Relaxed structures: Pnma Ni2Si(101) on P-3m1 SrMg2As2(0001)

2 cells of Ni2Si(101) on 4 of SrMg2As2(0001), with [010] along [1-100]; the film is strained by +3.1% and +3.0% in the plane and −3.5% along its normal. The learned potential PET-MAD placed the film on the substrate, for up to three pairs of terminations. DFT then relaxed up to 6 Å on each side of the interface, with the rest of the substrate held and the rest of the film rigid, and the same atoms of each slab alone.

The interface (24 As, 24 Mg, 48 Ni, 24 Si and 12 Sr atoms), relaxed in r2SCAN+rVV10:
132
Lattice="0 7.6245 0 -8.804 0 0 0 0 46.08" pbc="T T F"
Mg -6.607 1.274 6.999
Mg -2.205 1.274 6.999
Mg -4.406 5.087 6.999
Mg -0.004 5.087 6.999
As -4.405 2.544 7.585
As -0.003 2.544 7.585
As -6.606 6.356 7.585
As -2.204 6.356 7.585
Sr -8.803 0.004 9.596
Sr -4.401 0.004 9.596
Sr -6.602 3.816 9.596
Sr -2.2 3.816 9.596
As -6.603 1.271 11.515
As -2.201 1.271 11.515
As -4.402 5.083 11.515
As 0 5.083 11.515
Mg -4.402 2.542 12.322
Mg 0 2.542 12.322
Mg -6.603 6.354 12.322
Mg -2.201 6.354 12.322
Mg -6.603 1.271 14.22
Mg -2.201 1.271 14.22
Mg -4.402 5.083 14.22
Mg 0 5.083 14.22
As -4.402 2.542 15.027
As 0 2.542 15.027
As -6.603 6.354 15.027
As -2.201 6.354 15.027
Sr -4.402 0 16.965
Sr 0 0 16.965
Sr -6.603 3.812 16.965
Sr -2.201 3.812 16.965
As -6.603 1.271 18.904
As -2.201 1.271 18.904
As -4.402 5.083 18.904
As 0 5.083 18.904
Mg -4.402 2.542 19.71
Mg 0 2.542 19.71
Mg -6.603 6.354 19.71
Mg -2.201 6.354 19.71
Mg -6.603 1.271 21.609
Mg -2.201 1.271 21.609
Mg -4.402 5.083 21.609
Mg 0 5.083 21.609
As -8.802 2.546 22.414
As -4.398 2.544 22.421
As -6.594 6.348 22.409
As -2.205 6.333 22.424
Sr -4.384 7.601 24.305
Sr -0.004 7.611 24.295
Sr -2.185 3.76 24.383
Sr -6.575 3.85 24.375
As -6.549 1.304 26.077
As -2.131 1.213 26.206
As -0.002 5.025 26.242
As -4.514 4.994 26.901
Mg -4.332 2.226 27.019
Mg -2.21 6.333 26.99
Mg -6.821 6.583 26.991
Mg -8.645 2.435 27.114
Ni -6.306 1.345 28.587
Ni -2.459 1.237 28.798
Ni -8.703 4.95 28.758
Ni -6.084 5.147 28.791
Ni -4.486 7.058 28.998
Ni -4.467 3.388 29.138
Si -1.403 3.243 29.193
Ni -2.493 5.235 29.316
Si -1.032 7.029 29.278
Ni -8.767 1.423 29.556
Si -7.053 3.264 29.604
Si -7.054 7.105 29.683
Si -4.45 1.385 30.219
Si -4.517 5.27 30.477
Ni -2.72 7.229 30.817
Ni -2.78 3.315 30.909
Ni -6.786 1.415 31.015
Ni -6.939 5.225 31.025
Ni -0.074 3.415 31.147
Ni -0.027 7.168 31.309
Si -1.401 1.458 31.413
Si -1.387 5.284 31.389
Ni -5.185 3.314 31.548
Ni -5.17 7.169 31.531
Ni -3.484 1.435 32.407
Ni -3.417 5.27 32.476
Si -7.144 3.357 32.712
Si -7.092 7.155 32.779
Ni -8.457 1.465 32.968
Ni -8.48 5.251 32.981
Ni -1.74 3.338 33.069
Ni -1.784 7.172 33.076
Ni -5.859 1.459 33.331
Ni -5.84 5.247 33.318
Si -4.09 3.341 33.575
Si -4.11 7.172 33.581
Si -1.551 1.438 34.364
Si -1.551 5.25 34.364
Ni -8.597 3.349 34.649
Ni -8.597 7.161 34.649
Ni -3.902 1.442 34.971
Ni -5.907 3.36 35.022
Ni -3.902 5.255 34.971
Ni -5.907 7.172 35.022
Si -7.294 1.448 35.192
Si -7.294 5.26 35.192
Ni -2.205 3.345 35.525
Ni -2.205 7.157 35.525
Ni -0.437 1.445 36.359
Ni -0.437 5.257 36.359
Si -4.232 3.349 36.66
Si -4.232 7.162 36.66
Ni -5.629 1.446 36.791
Ni -5.629 5.258 36.791
Ni -7.544 3.353 36.867
Ni -7.544 7.166 36.867
Ni -2.82 1.441 37.129
Ni -2.82 5.253 37.129
Si -1.134 3.349 37.589
Si -1.134 7.162 37.589
Si -7.276 1.442 38.457
Ni -5.691 3.351 38.525
Si -7.276 5.254 38.457
Ni -5.691 7.163 38.525
Ni -1.061 1.444 38.841
Ni -3.127 3.348 38.755
Ni -1.061 5.256 38.841
Ni -3.127 7.16 38.755
Si -4.38 1.443 38.871
Si -4.38 5.255 38.871
Ni -8.267 3.348 39.15
Ni -8.267 7.16 39.15

The strained slab of Pnma Ni2Si(101) alone (48 Ni and 24 Si atoms), relaxed in r2SCAN+rVV10:
72
Lattice="0 7.6245 0 -8.804 0 0 0 0 24" pbc="T T F"
Ni -6.183 1.416 6.804
Ni -6.183 5.228 6.804
Si -1.232 3.321 7.031
Si -1.232 7.133 7.031
Ni -2.483 1.415 7.217
Ni -4.564 3.322 7.162
Ni -2.483 5.227 7.217
Ni -4.564 7.134 7.162
Ni -8.774 1.415 7.448
Ni -8.774 5.228 7.448
Si -7.162 3.322 7.483
Si -7.162 7.134 7.483
Si -4.52 1.416 8.384
Si -4.52 5.228 8.384
Ni -2.742 3.321 8.822
Ni -2.742 7.133 8.822
Ni -6.89 1.416 9.093
Ni -6.89 5.228 9.093
Ni -0.025 3.321 9.159
Ni -0.025 7.133 9.159
Si -1.393 1.414 9.354
Si -1.393 5.227 9.354
Ni -5.154 3.323 9.646
Ni -5.154 7.135 9.646
Ni -3.433 1.414 10.45
Ni -3.433 5.226 10.45
Si -7.152 3.323 10.736
Si -7.152 7.135 10.736
Ni -8.518 1.415 10.963
Ni -1.739 3.317 11.044
Ni -8.518 5.227 10.963
Ni -1.739 7.129 11.044
Ni -5.855 1.42 11.33
Ni -5.855 5.232 11.33
Si -4.057 3.32 11.624
Si -4.057 7.133 11.624
Si -1.566 1.41 12.36
Si -1.566 5.222 12.36
Ni -8.613 3.32 12.644
Ni -8.613 7.132 12.644
Ni -3.918 1.414 12.967
Ni -5.922 3.331 13.018
Ni -3.918 5.226 12.967
Ni -5.922 7.144 13.018
Si -7.309 1.419 13.188
Si -7.309 5.231 13.188
Ni -2.22 3.316 13.521
Ni -2.22 7.129 13.521
Ni -0.452 1.416 14.355
Ni -0.452 5.229 14.355
Si -4.247 3.321 14.656
Si -4.247 7.133 14.656
Ni -5.644 1.417 14.787
Ni -5.644 5.229 14.787
Ni -7.559 3.325 14.863
Ni -7.559 7.137 14.863
Ni -2.835 1.413 15.125
Ni -2.835 5.225 15.125
Si -1.149 3.321 15.585
Si -1.149 7.133 15.585
Si -7.291 1.414 16.453
Ni -5.706 3.323 16.521
Si -7.291 5.226 16.453
Ni -5.706 7.135 16.521
Ni -1.077 1.415 16.837
Ni -3.142 3.32 16.751
Ni -1.077 5.228 16.837
Ni -3.142 7.132 16.751
Si -4.395 1.414 16.867
Si -4.395 5.226 16.867
Ni -8.282 3.319 17.146
Ni -8.282 7.131 17.146

The interface (24 As, 24 Mg, 48 Ni, 24 Si and 12 Sr atoms), relaxed in r2SCAN+rVV10:
132
Lattice="0 7.6245 0 -8.804 0 0 0 0 46.08" pbc="T T F"
Mg -6.607 1.274 6.9
Mg -2.205 1.274 6.9
Mg -4.406 5.087 6.9
Mg -0.004 5.087 6.9
As -4.405 2.544 7.486
As -0.003 2.544 7.486
As -6.606 6.356 7.486
As -2.204 6.356 7.486
Sr -8.803 0.004 9.497
Sr -4.401 0.004 9.497
Sr -6.602 3.816 9.497
Sr -2.2 3.816 9.497
As -6.603 1.271 11.416
As -2.201 1.271 11.416
As -4.402 5.083 11.416
As 0 5.083 11.416
Mg -4.402 2.542 12.222
Mg 0 2.542 12.222
Mg -6.603 6.354 12.222
Mg -2.201 6.354 12.222
Mg -6.603 1.271 14.121
Mg -2.201 1.271 14.121
Mg -4.402 5.083 14.121
Mg 0 5.083 14.121
As -4.402 2.542 14.928
As 0 2.542 14.928
As -6.603 6.354 14.928
As -2.201 6.354 14.928
Sr -4.402 0 16.866
Sr 0 0 16.866
Sr -6.603 3.812 16.866
Sr -2.201 3.812 16.866
As -6.603 1.271 18.805
As -2.201 1.271 18.805
As -4.402 5.083 18.805
As 0 5.083 18.805
Mg -4.402 2.542 19.611
Mg 0 2.542 19.611
Mg -6.603 6.354 19.611
Mg -2.201 6.354 19.611
Mg -6.603 1.271 21.51
Mg -2.201 1.271 21.51
Mg -4.402 5.083 21.51
Mg 0 5.083 21.51
As -4.408 2.531 22.321
As -0.007 2.547 22.319
As -6.601 6.352 22.314
As -2.212 6.352 22.317
Sr -8.799 0.004 24.207
Sr -6.597 3.817 24.249
Sr -2.256 3.811 24.238
Sr -4.442 7.592 24.275
As -2.195 1.196 26.128
As -0.049 5.156 26.055
As -6.597 1.31 26.185
As -4.487 4.986 26.282
Mg -8.797 2.638 26.84
Mg -2.3 6.223 26.937
Mg -6.652 6.367 26.971
Mg -4.421 2.477 27.25
Ni -0.145 5.422 28.52
Si -2.266 0.825 28.556
Ni -6.87 1.708 28.559
Ni -4.313 4.735 28.773
Si -2.121 4.25 28.98
Ni -4.516 0.356 29.066
Ni -0.689 2.425 29.198
Si -8.033 7.599 29.249
Si -7.453 3.884 29.312
Ni -6.5 5.943 29.379
Ni -2.535 6.411 29.551
Ni -3.202 2.448 29.719
Si -5.335 2.227 30.214
Ni -0.967 0.44 30.522
Si -4.636 6.234 30.634
Ni -0.635 4.289 30.707
Ni -6.263 0.304 30.846
Ni -7.85 2.287 30.961
Ni -5.799 4.252 30.995
Ni -8.152 6.229 31.106
Ni -3.233 4.439 31.206
Ni -3.433 0.501 31.332
Si -1.638 2.402 31.5
Si -1.615 6.181 31.676
Si -7.744 4.24 32.305
Si -7.923 0.447 32.404
Ni -5.997 2.299 32.55
Ni -6.096 6.165 32.605
Ni -1.424 0.526 32.942
Ni -3.363 2.401 33.003
Ni -1.424 4.225 32.987
Ni -3.438 6.184 33.022
Si -4.777 0.461 33.218
Si -4.767 4.248 33.167
Ni -8.495 2.387 33.491
Ni -8.547 6.126 33.538
Ni -6.797 0.446 34.365
Ni -6.797 4.258 34.365
Si -1.721 2.355 34.676
Si -1.721 6.168 34.676
Ni -3.094 0.448 34.822
Ni -3.094 4.261 34.822
Ni -5.113 2.355 34.86
Ni -5.113 6.167 34.86
Ni -0.449 0.449 35.237
Ni -0.449 4.261 35.237
Si -7.449 2.352 35.512
Si -7.449 6.165 35.512
Si -4.969 0.449 36.174
Si -4.969 4.261 36.174
Ni -3.21 2.357 36.49
Ni -3.21 6.169 36.49
Ni -7.316 0.446 36.804
Ni -7.316 4.258 36.804
Ni -0.471 2.357 36.935
Ni -0.471 6.169 36.935
Si -1.802 0.451 37.271
Ni -5.673 2.353 37.286
Si -1.802 4.263 37.271
Ni -5.673 6.166 37.286
Ni -3.864 0.451 38.191
Ni -3.864 4.263 38.191
Si -7.587 2.357 38.614
Si -7.587 6.169 38.614
Ni -0.042 0.451 38.678
Ni -2.195 2.355 38.699
Ni -0.042 4.264 38.678
Ni -2.195 6.167 38.699
Ni -6.175 0.448 38.957
Ni -6.175 4.261 38.957
Si -4.496 2.357 39.232
Si -4.496 6.169 39.232

The strained slab of Pnma Ni2Si(101) alone (48 Ni and 24 Si atoms), relaxed in r2SCAN+rVV10:
72
Lattice="0 7.6245 0 -8.804 0 0 0 0 24" pbc="T T F"
Si -2.078 0.443 6.699
Si -2.078 4.255 6.699
Ni -0.438 2.349 6.905
Ni -0.438 6.161 6.905
Ni -6.614 2.349 7.149
Ni -6.614 6.161 7.149
Si -7.855 0.443 7.164
Ni -4.351 0.443 7.18
Si -7.855 4.255 7.164
Ni -4.351 4.255 7.18
Ni -2.71 2.349 7.736
Ni -2.71 6.161 7.736
Si -4.83 2.349 8.523
Si -4.83 6.161 8.523
Ni -0.901 0.443 8.633
Ni -0.901 4.255 8.633
Ni -6.199 0.443 8.859
Ni -6.199 4.255 8.859
Ni -8.106 2.349 9.091
Ni -8.106 6.161 9.091
Ni -3.419 0.443 9.424
Ni -3.419 4.255 9.424
Si -1.631 2.349 9.723
Si -1.631 6.161 9.723
Si -7.901 0.443 10.406
Si -7.901 4.255 10.406
Ni -6.06 2.349 10.585
Ni -6.06 6.161 10.585
Ni -1.454 0.443 11.05
Ni -1.454 4.255 11.05
Ni -3.446 2.349 11.105
Ni -3.446 6.161 11.105
Si -4.837 0.443 11.267
Si -4.837 4.255 11.267
Ni -8.561 2.349 11.572
Ni -8.561 6.161 11.572
Ni -6.851 0.441 12.435
Ni -6.851 4.253 12.435
Si -1.775 2.35 12.746
Si -1.775 6.163 12.746
Ni -3.147 0.443 12.892
Ni -5.167 2.35 12.93
Ni -3.147 4.255 12.892
Ni -5.167 6.162 12.93
Ni -0.503 0.444 13.307
Ni -0.503 4.256 13.307
Si -7.503 2.347 13.582
Si -7.503 6.16 13.582
Si -5.023 0.444 14.244
Si -5.023 4.256 14.244
Ni -3.264 2.352 14.56
Ni -3.264 6.164 14.56
Ni -7.37 0.441 14.874
Ni -7.37 4.253 14.874
Ni -0.525 2.352 15.005
Ni -0.525 6.164 15.005
Si -1.856 0.446 15.341
Si -1.856 4.258 15.341
Ni -5.727 2.348 15.356
Ni -5.727 6.161 15.356
Ni -3.918 0.446 16.261
Ni -3.918 4.258 16.261
Ni -0.096 0.446 16.748
Si -7.641 2.352 16.684
Ni -0.096 4.259 16.748
Si -7.641 6.164 16.684
Ni -2.249 2.35 16.769
Ni -2.249 6.162 16.769
Ni -6.229 0.443 17.027
Ni -6.229 4.255 17.027
Si -4.55 2.352 17.302
Si -4.55 6.164 17.302

The interface (24 As, 24 Mg, 48 Ni, 24 Si and 12 Sr atoms), relaxed in r2SCAN+rVV10:
132
Lattice="0 7.6245 0 -8.804 0 0 0 0 46.08" pbc="T T F"
Mg -6.607 1.274 6.747
Mg -2.205 1.274 6.747
Mg -4.406 5.087 6.747
Mg -0.004 5.087 6.747
As -4.405 2.544 7.333
As -0.003 2.544 7.333
As -6.606 6.356 7.333
As -2.204 6.356 7.333
Sr -8.803 0.004 9.344
Sr -4.401 0.004 9.344
Sr -6.602 3.816 9.344
Sr -2.2 3.816 9.344
As -6.603 1.271 11.263
As -2.201 1.271 11.263
As -4.402 5.083 11.263
As 0 5.083 11.263
Mg -4.402 2.542 12.069
Mg 0 2.542 12.069
Mg -6.603 6.354 12.069
Mg -2.201 6.354 12.069
Mg -6.603 1.271 13.968
Mg -2.201 1.271 13.968
Mg -4.402 5.083 13.968
Mg 0 5.083 13.968
As -4.402 2.542 14.774
As 0 2.542 14.774
As -6.603 6.354 14.774
As -2.201 6.354 14.774
Sr -4.402 0 16.713
Sr 0 0 16.713
Sr -6.603 3.812 16.713
Sr -2.201 3.812 16.713
As -6.603 1.271 18.652
As -2.201 1.271 18.652
As -4.402 5.083 18.652
As 0 5.083 18.652
Mg -4.402 2.542 19.458
Mg 0 2.542 19.458
Mg -6.603 6.354 19.458
Mg -2.201 6.354 19.458
Mg -6.603 1.271 21.357
Mg -2.201 1.271 21.357
Mg -4.402 5.083 21.357
Mg 0 5.083 21.357
As -4.386 2.537 22.145
As -0.017 2.549 22.168
As -2.206 6.338 22.178
As -6.592 6.354 22.154
Sr -0.019 0.001 24.033
Sr -6.531 3.837 24.035
Sr -4.347 0 24.104
Sr -2.28 3.761 24.163
As -6.56 1.278 25.648
As -8.797 5.088 25.88
As -2.284 1.33 26.308
As -4.425 4.998 26.29
Mg -8.606 2.518 26.527
Mg -6.612 6.552 26.766
Mg -2.256 6.323 26.882
Mg -4.692 2.439 27.141
Si -8.557 4.716 28.344
Ni -3.043 0.873 28.6
Ni -1.008 2.665 28.719
Ni -3.739 4.645 28.694
Si -8.446 0.839 28.762
Ni -7.347 2.834 29.007
Si -5.944 4.671 28.984
Ni -0.884 6.615 28.971
Ni -7.233 6.578 29.178
Si -5.424 0.684 29.309
Si -2.933 2.789 29.944
Si -2.971 6.499 29.889
Ni -1.244 4.597 30.24
Ni -5.239 2.83 30.317
Ni -1.293 0.883 30.426
Ni -5.211 6.311 30.483
Ni -7.276 0.905 30.765
Ni -7.353 4.658 30.808
Si -8.704 2.752 30.916
Ni -3.696 0.807 30.997
Si -8.665 6.588 31.055
Ni -3.573 4.616 31.205
Ni -1.888 2.771 32.016
Ni -1.917 6.531 31.956
Si -5.562 0.856 32.288
Si -5.585 4.642 32.269
Ni -6.921 2.754 32.447
Ni -6.88 6.592 32.469
Ni -0.238 0.845 32.588
Ni -0.248 4.664 32.57
Ni -4.311 2.728 32.795
Ni -4.297 6.579 32.825
Si -2.572 0.834 33.069
Si -2.512 4.658 33.189
Si -0.033 2.75 33.862
Si -0.033 6.562 33.862
Ni -7.06 0.869 34.153
Ni -7.06 4.681 34.153
Ni -4.36 0.835 34.537
Ni -2.365 2.746 34.483
Ni -4.36 4.648 34.537
Ni -2.365 6.558 34.483
Si -5.758 2.757 34.686
Si -5.758 6.569 34.686
Ni -0.656 0.844 35.064
Ni -0.656 4.656 35.064
Ni -7.733 2.757 35.863
Ni -7.733 6.569 35.863
Si -2.696 0.844 36.179
Si -2.696 4.657 36.179
Ni -6.03 0.847 36.343
Ni -4.105 2.75 36.327
Ni -6.03 4.659 36.343
Ni -4.105 6.562 36.327
Ni -1.309 2.751 36.668
Ni -1.309 6.563 36.668
Si -8.356 0.848 37.153
Si -8.356 4.661 37.153
Si -6.097 2.754 37.654
Si -6.097 6.566 37.654
Ni -4.147 0.845 38.045
Ni -4.147 4.657 38.045
Ni -1.554 0.846 38.275
Ni -1.554 4.658 38.275
Ni -8.341 2.753 38.396
Si -2.821 2.752 38.442
Ni -8.341 6.566 38.396
Si -2.821 6.564 38.442
Ni -6.598 0.847 38.791
Ni -6.598 4.659 38.791
Ni -4.863 2.753 39.407
Ni -4.863 6.565 39.407

The strained slab of Pnma Ni2Si(101) alone (48 Ni and 24 Si atoms), relaxed in r2SCAN+rVV10:
72
Lattice="0 7.6245 0 -8.804 0 0 0 0 24" pbc="T T F"
Si -8.438 0.836 6.527
Si -8.438 4.648 6.527
Ni -0.85 2.742 6.712
Ni -0.85 6.554 6.712
Ni -3.608 0.835 6.943
Ni -3.608 4.647 6.943
Ni -7.211 2.743 7.022
Ni -7.211 6.555 7.022
Si -5.817 0.836 7.105
Si -5.817 4.648 7.105
Si -2.823 2.741 7.94
Si -2.823 6.553 7.94
Ni -1.3 0.836 8.233
Ni -1.3 4.648 8.233
Ni -5.092 2.741 8.281
Ni -5.092 6.553 8.281
Ni -7.408 0.839 8.722
Ni -7.408 4.651 8.722
Si -8.728 2.743 8.869
Si -8.728 6.556 8.869
Ni -3.571 0.834 9.319
Ni -3.571 4.647 9.319
Ni -1.879 2.739 10.017
Ni -1.879 6.551 10.017
Si -5.628 0.839 10.192
Si -5.628 4.651 10.192
Ni -6.951 2.749 10.388
Ni -6.951 6.561 10.388
Ni -0.225 0.833 10.533
Ni -0.225 4.645 10.533
Ni -4.359 2.74 10.812
Ni -4.359 6.552 10.812
Si -2.469 0.832 11.222
Si -2.469 4.644 11.222
Si -0.049 2.74 11.842
Si -0.049 6.552 11.842
Ni -7.076 0.859 12.133
Ni -7.076 4.671 12.133
Ni -4.376 0.826 12.517
Ni -2.381 2.736 12.464
Ni -4.376 4.638 12.517
Ni -2.381 6.549 12.464
Si -5.774 2.747 12.666
Si -5.774 6.559 12.666
Ni -0.672 0.834 13.045
Ni -0.672 4.646 13.045
Ni -7.749 2.747 13.844
Ni -7.749 6.56 13.844
Si -2.712 0.835 14.16
Si -2.712 4.647 14.16
Ni -6.046 0.837 14.324
Ni -4.121 2.74 14.308
Ni -6.046 4.649 14.324
Ni -4.121 6.552 14.308
Ni -1.325 2.741 14.649
Ni -1.325 6.554 14.649
Si -8.372 0.839 15.134
Si -8.372 4.651 15.134
Si -6.113 2.744 15.634
Si -6.113 6.556 15.634
Ni -4.163 0.835 16.026
Ni -4.163 4.647 16.026
Ni -1.57 0.836 16.256
Ni -1.57 4.648 16.256
Ni -8.357 2.744 16.377
Si -2.837 2.742 16.423
Ni -8.357 6.556 16.377
Si -2.837 6.554 16.423
Ni -6.614 0.837 16.772
Ni -6.614 4.649 16.772
Ni -4.879 2.743 17.388
Ni -4.879 6.555 17.388
